Relaxed structures from a DFT study of the reaction C2H4(g) → C2H4* (addition to dangling bonds; one C atom bonds to each site) at an atom of a step's edge and a top atom bonded to it (bare C and bare Si) on otherwise H-covered 4H-SiC(0001) with bilayer steps

They can include metastable forms and reference structures, such as a clean host or a free molecule. Learned potentials proposed many of the starting structures, and made any amorphous part.

A slab (C82H66Si80), relaxed in r2SCAN+rVV10 with the first 96 atoms held:
228
Lattice="12.2996 0 0 0 21.3035 0 0 0 22.5" pbc="T T F"
H 0 1.775 6
H 3.075 1.775 6
H 6.15 1.775 6
H 9.225 1.775 6
H 1.537 4.438 6
H 4.612 4.438 6
H 7.687 4.438 6
H 10.762 4.438 6
H 0 7.101 6
H 3.075 7.101 6
H 6.15 7.101 6
H 9.225 7.101 6
H 1.537 9.764 6
H 4.612 9.764 6
H 7.687 9.764 6
H 10.762 9.764 6
H 0 12.427 6
H 3.075 12.427 6
H 6.15 12.427 6
H 9.225 12.427 6
H 1.537 15.09 6
H 4.612 15.09 6
H 7.687 15.09 6
H 10.762 15.09 6
H 0 17.753 6
H 3.075 17.753 6
H 6.15 17.753 6
H 9.225 17.753 6
H 1.537 20.416 6
H 4.612 20.416 6
H 7.687 20.416 6
H 10.762 20.416 6
C 0 1.775 7.08
C 3.075 1.775 7.08
C 6.15 1.775 7.08
C 9.225 1.775 7.08
C 1.537 4.438 7.08
C 4.612 4.438 7.08
C 7.687 4.438 7.08
C 10.762 4.438 7.08
C 0 7.101 7.08
C 3.075 7.101 7.08
C 6.15 7.101 7.08
C 9.225 7.101 7.08
C 1.537 9.764 7.08
C 4.612 9.764 7.08
C 7.687 9.764 7.08
C 10.762 9.764 7.08
C 0 12.427 7.08
C 3.075 12.427 7.08
C 6.15 12.427 7.08
C 9.225 12.427 7.08
C 1.537 15.09 7.08
C 4.612 15.09 7.08
C 7.687 15.09 7.08
C 10.762 15.09 7.08
C 0 17.753 7.08
C 3.075 17.753 7.08
C 6.15 17.753 7.08
C 9.225 17.753 7.08
C 1.537 20.416 7.08
C 4.612 20.416 7.08
C 7.687 20.416 7.08
C 10.762 20.416 7.08
Si 0 0 7.707
Si 3.075 0 7.707
Si 6.15 0 7.707
Si 9.225 0 7.707
Si 1.537 2.663 7.707
Si 4.612 2.663 7.707
Si 7.687 2.663 7.707
Si 10.762 2.663 7.707
Si 0 5.326 7.707
Si 3.075 5.326 7.707
Si 6.15 5.326 7.707
Si 9.225 5.326 7.707
Si 1.537 7.989 7.707
Si 4.612 7.989 7.707
Si 7.687 7.989 7.707
Si 10.762 7.989 7.707
Si 0 10.652 7.707
Si 3.075 10.652 7.707
Si 6.15 10.652 7.707
Si 9.225 10.652 7.707
Si 1.537 13.315 7.707
Si 4.612 13.315 7.707
Si 7.687 13.315 7.707
Si 10.762 13.315 7.707
Si 0 15.978 7.707
Si 3.075 15.978 7.707
Si 6.15 15.978 7.707
Si 9.225 15.978 7.707
Si 1.537 18.641 7.707
Si 4.612 18.641 7.707
Si 7.687 18.641 7.707
Si 10.762 18.641 7.707
C 0 0.004 9.545
C 3.075 0.004 9.546
C 6.15 0.004 9.546
C 9.225 0.004 9.545
C 1.538 2.646 9.578
C 4.613 2.647 9.579
C 7.687 2.647 9.578
C 10.763 2.646 9.578
C 0 5.294 9.601
C 3.077 5.293 9.597
C 6.149 5.3 9.608
C 9.225 5.293 9.601
C 1.538 7.966 9.6
C 4.613 7.988 9.627
C 7.686 7.964 9.602
C 10.762 7.966 9.602
C 9.225 10.645 9.604
C 12.297 10.644 9.607
C 3.067 10.653 9.603
C 6.15 10.654 9.615
C 1.536 13.323 9.596
C 4.612 13.323 9.594
C 7.695 13.327 9.586
C 10.763 13.321 9.596
C 0 15.995 9.6
C 3.075 15.995 9.6
C 6.151 15.995 9.6
C 9.227 15.996 9.6
C 1.538 18.675 9.649
C 4.613 18.675 9.649
C 7.688 18.675 9.649
C 10.763 18.676 9.649
Si 0 1.753 10.172
Si 3.075 1.753 10.171
Si 6.15 1.753 10.172
Si 9.225 1.753 10.172
Si 1.538 4.396 10.228
Si 4.612 4.397 10.231
Si 7.688 4.398 10.232
Si 10.763 4.397 10.23
Si 0.001 7.063 10.232
Si 3.076 7.062 10.229
Si 6.15 7.071 10.25
Si 9.225 7.062 10.233
Si 1.536 9.745 10.238
Si 7.688 9.743 10.233
Si 10.76 9.743 10.243
Si 0.001 12.428 10.206
Si 3.073 12.431 10.207
Si 6.159 12.443 10.194
Si 9.225 12.428 10.202
Si 1.537 15.102 10.214
Si 4.612 15.101 10.214
Si 7.69 15.102 10.211
Si 10.763 15.1 10.214
Si 0 17.771 10.244
Si 3.075 17.771 10.244
Si 6.15 17.771 10.244
Si 9.226 17.772 10.244
Si 4.601 9.788 10.285
Si 1.538 20.494 10.256
Si 4.613 20.494 10.256
Si 7.688 20.494 10.256
Si 10.763 20.494 10.255
H 0.001 12.459 11.698
H 3.078 12.458 11.699
H 6.194 12.529 11.676
H 9.218 12.461 11.695
H 1.537 15.095 11.705
H 4.612 15.093 11.704
H 7.69 15.088 11.702
H 10.762 15.093 11.704
H 0 17.736 11.736
H 3.075 17.736 11.736
H 6.15 17.736 11.736
H 9.225 17.737 11.736
C 0 1.579 12.047
C 3.075 1.58 12.047
C 6.151 1.579 12.048
C 9.227 1.578 12.047
C 1.535 4.28 12.115
C 4.613 4.281 12.119
C 7.693 4.278 12.119
C 10.764 4.285 12.117
C 0 6.984 12.119
C 3.068 6.958 12.107
C 9.228 6.979 12.12
C 1.533 9.622 12.108
C 7.687 9.615 12.093
C 10.757 9.628 12.119
C 6.166 6.963 12.161
C 4.592 9.634 12.157
Si 1.538 0.512 12.345
Si 4.613 0.512 12.346
Si 7.688 0.511 12.346
Si 10.763 0.509 12.345
H 1.557 10.63 12.545
H 7.682 10.623 12.529
H 10.756 10.641 12.545
Si 0 3.352 12.718
Si 3.074 3.353 12.719
Si 6.152 3.353 12.72
Si 9.229 3.35 12.719
Si 1.533 6.068 12.729
Si 4.606 6.067 12.741
Si 7.706 6.06 12.746
Si 10.766 6.077 12.733
Si 3.06 8.724 12.722
Si 6.145 8.752 12.722
Si 9.219 8.757 12.74
Si 12.297 8.763 12.746
H 5.524 11.457 13.076
C 4.908 10.611 13.372
H 1.538 21.194 13.697
H 4.612 21.195 13.697
H 7.689 21.194 13.697
H 10.763 21.191 13.696
H 4.009 11.024 13.84
H 0.001 3.342 14.208
H 3.072 3.342 14.209
H 6.152 3.343 14.211
H 9.23 3.339 14.21
H 1.537 6.08 14.221
H 4.58 6.075 14.233
H 7.73 6.06 14.238
H 10.766 6.087 14.224
H 3.009 8.715 14.21
H 0.001 8.77 14.236
H 9.204 8.765 14.232
C 5.71 9.641 14.316
H 6.511 10.107 14.889
H 5.039 9.115 14.993

A slab (C82H66Si80), relaxed in r2SCAN+rVV10 with the first 96 atoms held:
228
Lattice="12.2996 0 0 0 21.3035 0 0 0 22.5" pbc="T T F"
H 0 1.775 6
H 3.075 1.775 6
H 6.15 1.775 6
H 9.225 1.775 6
H 1.537 4.438 6
H 4.612 4.438 6
H 7.687 4.438 6
H 10.762 4.438 6
H 0 7.101 6
H 3.075 7.101 6
H 6.15 7.101 6
H 9.225 7.101 6
H 1.537 9.764 6
H 4.612 9.764 6
H 7.687 9.764 6
H 10.762 9.764 6
H 0 12.427 6
H 3.075 12.427 6
H 6.15 12.427 6
H 9.225 12.427 6
H 1.537 15.09 6
H 4.612 15.09 6
H 7.687 15.09 6
H 10.762 15.09 6
H 0 17.753 6
H 3.075 17.753 6
H 6.15 17.753 6
H 9.225 17.753 6
H 1.537 20.416 6
H 4.612 20.416 6
H 7.687 20.416 6
H 10.762 20.416 6
C 0 1.775 7.08
C 3.075 1.775 7.08
C 6.15 1.775 7.08
C 9.225 1.775 7.08
C 1.537 4.438 7.08
C 4.612 4.438 7.08
C 7.687 4.438 7.08
C 10.762 4.438 7.08
C 0 7.101 7.08
C 3.075 7.101 7.08
C 6.15 7.101 7.08
C 9.225 7.101 7.08
C 1.537 9.764 7.08
C 4.612 9.764 7.08
C 7.687 9.764 7.08
C 10.762 9.764 7.08
C 0 12.427 7.08
C 3.075 12.427 7.08
C 6.15 12.427 7.08
C 9.225 12.427 7.08
C 1.537 15.09 7.08
C 4.612 15.09 7.08
C 7.687 15.09 7.08
C 10.762 15.09 7.08
C 0 17.753 7.08
C 3.075 17.753 7.08
C 6.15 17.753 7.08
C 9.225 17.753 7.08
C 1.537 20.416 7.08
C 4.612 20.416 7.08
C 7.687 20.416 7.08
C 10.762 20.416 7.08
Si 0 0 7.707
Si 3.075 0 7.707
Si 6.15 0 7.707
Si 9.225 0 7.707
Si 1.537 2.663 7.707
Si 4.612 2.663 7.707
Si 7.687 2.663 7.707
Si 10.762 2.663 7.707
Si 0 5.326 7.707
Si 3.075 5.326 7.707
Si 6.15 5.326 7.707
Si 9.225 5.326 7.707
Si 1.537 7.989 7.707
Si 4.612 7.989 7.707
Si 7.687 7.989 7.707
Si 10.762 7.989 7.707
Si 0 10.652 7.707
Si 3.075 10.652 7.707
Si 6.15 10.652 7.707
Si 9.225 10.652 7.707
Si 1.537 13.315 7.707
Si 4.612 13.315 7.707
Si 7.687 13.315 7.707
Si 10.762 13.315 7.707
Si 0 15.978 7.707
Si 3.075 15.978 7.707
Si 6.15 15.978 7.707
Si 9.225 15.978 7.707
Si 1.537 18.641 7.707
Si 4.612 18.641 7.707
Si 7.687 18.641 7.707
Si 10.762 18.641 7.707
C 0 0.006 9.546
C 3.075 0.007 9.546
C 6.15 0.007 9.547
C 9.225 0.007 9.546
C 1.537 2.649 9.579
C 10.762 2.65 9.579
C 4.613 2.65 9.578
C 7.687 2.651 9.579
C 0 5.297 9.602
C 3.074 5.297 9.6
C 6.151 5.301 9.611
C 9.225 5.297 9.602
C 1.537 7.969 9.602
C 4.611 7.972 9.591
C 7.687 7.967 9.606
C 10.762 7.968 9.603
C 0 10.645 9.608
C 3.072 10.647 9.606
C 6.152 10.646 9.606
C 9.229 10.645 9.609
C 1.537 13.322 9.593
C 4.613 13.319 9.599
C 7.688 13.322 9.593
C 10.762 13.321 9.595
C 0 15.996 9.6
C 3.075 15.994 9.6
C 6.15 15.995 9.6
C 9.225 15.996 9.6
C 1.538 18.677 9.65
C 4.613 18.677 9.65
C 7.687 18.677 9.65
C 10.762 18.677 9.65
Si 0.001 1.756 10.172
Si 3.075 1.757 10.171
Si 6.15 1.757 10.172
Si 9.225 1.757 10.171
Si 1.538 4.402 10.23
Si 4.609 4.401 10.228
Si 7.689 4.401 10.23
Si 10.764 4.401 10.23
Si 0.004 7.068 10.233
Si 3.079 7.071 10.234
Si 6.139 7.077 10.229
Si 9.227 7.066 10.231
Si 1.543 9.748 10.244
Si 7.687 9.75 10.22
Si 10.767 9.746 10.242
Si 0.003 12.43 10.205
Si 3.075 12.425 10.218
Si 6.15 12.427 10.216
Si 9.224 12.433 10.203
Si 1.538 15.098 10.213
Si 4.613 15.097 10.215
Si 7.687 15.099 10.212
Si 10.763 15.101 10.213
Si 0 17.771 10.244
Si 3.075 17.77 10.244
Si 6.15 17.77 10.244
Si 9.225 17.771 10.244
Si 4.608 9.762 10.287
Si 1.538 20.496 10.256
Si 4.613 20.496 10.257
Si 7.687 20.496 10.256
Si 10.762 20.496 10.256
H 3.056 12.477 11.705
H 6.174 12.476 11.704
H 9.224 12.462 11.697
H 12.298 12.464 11.697
H 1.536 15.094 11.703
H 4.613 15.099 11.705
H 7.689 15.093 11.703
H 10.762 15.094 11.704
H 0 17.737 11.736
H 3.075 17.737 11.736
H 6.15 17.737 11.736
H 9.225 17.737 11.736
C 0 1.587 12.048
C 3.075 1.588 12.048
C 6.15 1.589 12.049
C 9.225 1.587 12.048
C 1.536 4.293 12.118
C 4.613 4.295 12.113
C 7.69 4.292 12.116
C 10.763 4.294 12.119
C 0.001 6.994 12.121
C 3.067 6.994 12.121
C 9.228 6.992 12.123
C 1.541 9.639 12.118
C 7.691 9.641 12.116
C 10.764 9.636 12.121
C 4.601 9.664 12.106
C 6.159 7.002 12.174
Si 1.538 0.52 12.346
Si 4.612 0.52 12.346
Si 7.687 0.52 12.346
Si 10.763 0.518 12.346
H 1.547 10.656 12.533
H 7.68 10.671 12.493
H 10.765 10.652 12.54
Si 6.083 8.84 12.553
Si 0.001 3.362 12.719
Si 3.074 3.364 12.717
Si 6.149 3.365 12.716
Si 9.227 3.361 12.718
Si 1.54 6.09 12.732
Si 4.59 6.084 12.729
Si 7.703 6.075 12.737
Si 10.77 6.086 12.733
Si 0.012 8.772 12.748
Si 3.12 8.812 12.721
Si 9.231 8.768 12.738
H 1.539 21.204 13.698
H 4.613 21.205 13.699
H 7.687 21.205 13.699
H 10.761 21.202 13.698
H 12.298 3.349 14.21
H 3.079 3.353 14.208
H 6.149 3.36 14.208
H 9.224 3.351 14.209
H 4.574 6.043 14.222
H 7.732 6.044 14.23
H 1.533 6.091 14.224
H 10.762 6.097 14.226
H 3.094 8.767 14.221
H 9.221 8.784 14.234
H 12.298 8.772 14.24
H 5.026 10.276 14.837
H 6.86 10.485 14.775
C 6.008 9.822 14.864
C 6.169 8.5 15.046
H 7.155 8.055 15.117
H 5.317 7.847 15.195

A slab (C82H66Si80), relaxed in r2SCAN+rVV10 with the first 96 atoms held:
228
Lattice="12.2996 0 0 0 21.3035 0 0 0 22.5" pbc="T T F"
H 0 1.775 6
H 3.075 1.775 6
H 6.15 1.775 6
H 9.225 1.775 6
H 1.537 4.438 6
H 4.612 4.438 6
H 7.687 4.438 6
H 10.762 4.438 6
H 0 7.101 6
H 3.075 7.101 6
H 6.15 7.101 6
H 9.225 7.101 6
H 1.537 9.764 6
H 4.612 9.764 6
H 7.687 9.764 6
H 10.762 9.764 6
H 0 12.427 6
H 3.075 12.427 6
H 6.15 12.427 6
H 9.225 12.427 6
H 1.537 15.09 6
H 4.612 15.09 6
H 7.687 15.09 6
H 10.762 15.09 6
H 0 17.753 6
H 3.075 17.753 6
H 6.15 17.753 6
H 9.225 17.753 6
H 1.537 20.416 6
H 4.612 20.416 6
H 7.687 20.416 6
H 10.762 20.416 6
C 0 1.775 7.08
C 3.075 1.775 7.08
C 6.15 1.775 7.08
C 9.225 1.775 7.08
C 1.537 4.438 7.08
C 4.612 4.438 7.08
C 7.687 4.438 7.08
C 10.762 4.438 7.08
C 0 7.101 7.08
C 3.075 7.101 7.08
C 6.15 7.101 7.08
C 9.225 7.101 7.08
C 1.537 9.764 7.08
C 4.612 9.764 7.08
C 7.687 9.764 7.08
C 10.762 9.764 7.08
C 0 12.427 7.08
C 3.075 12.427 7.08
C 6.15 12.427 7.08
C 9.225 12.427 7.08
C 1.537 15.09 7.08
C 4.612 15.09 7.08
C 7.687 15.09 7.08
C 10.762 15.09 7.08
C 0 17.753 7.08
C 3.075 17.753 7.08
C 6.15 17.753 7.08
C 9.225 17.753 7.08
C 1.537 20.416 7.08
C 4.612 20.416 7.08
C 7.687 20.416 7.08
C 10.762 20.416 7.08
Si 0 0 7.707
Si 3.075 0 7.707
Si 6.15 0 7.707
Si 9.225 0 7.707
Si 1.537 2.663 7.707
Si 4.612 2.663 7.707
Si 7.687 2.663 7.707
Si 10.762 2.663 7.707
Si 0 5.326 7.707
Si 3.075 5.326 7.707
Si 6.15 5.326 7.707
Si 9.225 5.326 7.707
Si 1.537 7.989 7.707
Si 4.612 7.989 7.707
Si 7.687 7.989 7.707
Si 10.762 7.989 7.707
Si 0 10.652 7.707
Si 3.075 10.652 7.707
Si 6.15 10.652 7.707
Si 9.225 10.652 7.707
Si 1.537 13.315 7.707
Si 4.612 13.315 7.707
Si 7.687 13.315 7.707
Si 10.762 13.315 7.707
Si 0 15.978 7.707
Si 3.075 15.978 7.707
Si 6.15 15.978 7.707
Si 9.225 15.978 7.707
Si 1.537 18.641 7.707
Si 4.612 18.641 7.707
Si 7.687 18.641 7.707
Si 10.762 18.641 7.707
C 0 0.006 9.546
C 3.075 0.007 9.546
C 6.15 0.007 9.547
C 9.224 0.007 9.546
C 1.537 2.649 9.578
C 10.762 2.649 9.579
C 4.613 2.65 9.579
C 7.687 2.651 9.579
C 0 5.297 9.601
C 3.074 5.296 9.6
C 6.15 5.3 9.61
C 9.225 5.297 9.601
C 1.537 7.968 9.6
C 4.61 7.973 9.593
C 7.687 7.969 9.607
C 10.762 7.968 9.602
C 0 10.646 9.603
C 3.075 10.647 9.607
C 6.153 10.647 9.61
C 9.228 10.646 9.609
C 1.538 13.322 9.593
C 4.613 13.319 9.598
C 7.688 13.322 9.593
C 10.762 13.322 9.595
C 0 15.996 9.6
C 3.075 15.995 9.6
C 6.15 15.995 9.6
C 9.225 15.996 9.6
C 1.538 18.677 9.649
C 4.613 18.677 9.65
C 7.687 18.677 9.65
C 10.762 18.677 9.649
Si 0 1.756 10.172
Si 3.074 1.757 10.171
Si 6.149 1.757 10.172
Si 9.225 1.757 10.172
Si 1.538 4.401 10.23
Si 4.608 4.401 10.229
Si 7.688 4.401 10.231
Si 10.764 4.401 10.229
Si 0.004 7.068 10.232
Si 3.078 7.07 10.233
Si 6.138 7.076 10.228
Si 9.226 7.066 10.229
Si 1.542 9.749 10.238
Si 10.768 9.747 10.235
Si 7.687 9.751 10.227
Si 0.003 12.43 10.203
Si 3.075 12.426 10.219
Si 6.15 12.428 10.218
Si 9.224 12.433 10.204
Si 1.538 15.098 10.213
Si 4.612 15.097 10.215
Si 7.687 15.099 10.212
Si 10.763 15.101 10.213
Si 0 17.771 10.244
Si 3.075 17.77 10.244
Si 6.15 17.77 10.244
Si 9.225 17.771 10.244
Si 4.611 9.764 10.293
Si 1.538 20.496 10.256
Si 4.612 20.496 10.256
Si 7.687 20.496 10.256
Si 10.762 20.496 10.256
H 3.058 12.476 11.706
H 6.172 12.477 11.705
H 9.224 12.462 11.697
H 12.298 12.461 11.695
H 1.536 15.094 11.703
H 4.613 15.099 11.705
H 7.689 15.093 11.703
H 10.762 15.094 11.704
H 0 17.737 11.736
H 3.075 17.737 11.736
H 6.15 17.737 11.736
H 9.225 17.737 11.736
C -0.001 1.586 12.048
C 3.075 1.588 12.048
C 6.15 1.589 12.049
C 9.225 1.587 12.048
C 1.534 4.29 12.117
C 4.612 4.295 12.116
C 7.69 4.293 12.119
C 10.762 4.294 12.118
C 0 6.993 12.12
C 3.063 6.989 12.121
C 9.227 6.991 12.12
C 1.537 9.64 12.105
C 4.602 9.643 12.116
C 7.691 9.639 12.128
C 10.768 9.638 12.108
C 6.158 6.996 12.167
Si 1.537 0.519 12.345
Si 4.612 0.52 12.346
Si 7.687 0.519 12.346
Si 10.762 0.517 12.345
H 1.547 10.655 12.526
H 7.669 10.664 12.523
H 10.765 10.652 12.532
Si 6.089 8.823 12.555
Si 0 3.361 12.718
Si 3.072 3.363 12.717
Si 6.149 3.364 12.718
Si 9.227 3.361 12.719
Si 1.537 6.086 12.731
Si 4.591 6.085 12.729
Si 7.701 6.079 12.738
Si 10.769 6.086 12.731
Si 0.012 8.774 12.741
Si 3.103 8.805 12.717
Si 9.24 8.767 12.729
H 1.538 21.202 13.698
H 4.613 21.204 13.698
H 7.687 21.204 13.699
H 10.76 21.2 13.697
H 12.297 3.348 14.209
H 3.076 3.352 14.208
H 6.149 3.356 14.209
H 9.226 3.351 14.21
H 1.529 6.087 14.224
H 4.589 6.063 14.225
H 7.72 6.063 14.232
H 10.759 6.097 14.224
H 3.027 8.776 14.21
H 9.277 8.778 14.219
H 12.298 8.781 14.232
H 5.103 8.098 14.909
H 5.22 9.94 14.86
C 5.726 8.987 14.956
C 6.993 8.906 15.394
H 7.474 7.953 15.572
H 7.588 9.793 15.575
